Relaxed crystal structures

SmFeAl (Amm2), relaxed in r2SCAN:
{"group": "Amm2", "cell": {"a": 8.731, "b": 5.553, "c": 9.576}, "sites": [["Sm", "4c", 0.185, 0, 0], ["Sm", "4c", 0.3024, 0, 0.3307], ["Fe", "4c", 0.2398, 0, 0.6706], ["Fe", "4d", 0, 0.221, 0.7516], ["Al", "2a", 0, 0, 0.5059], ["Al", "2b", 0.5, 0, 0.8306], ["Al", "4e", 0.5, 0.2444, 0.5838]]}

SmFe2Co3 (P6/mmm), relaxed in r2SCAN:
{"group": "P6/mmm", "cell": {"a": 5.099, "c": 3.849}, "sites": [["Sm", "1a", 0, 0, 0], ["Fe", "2c", "1/3", "2/3", 0], ["Co", "3g", 0.5, 0, 0.5]]}
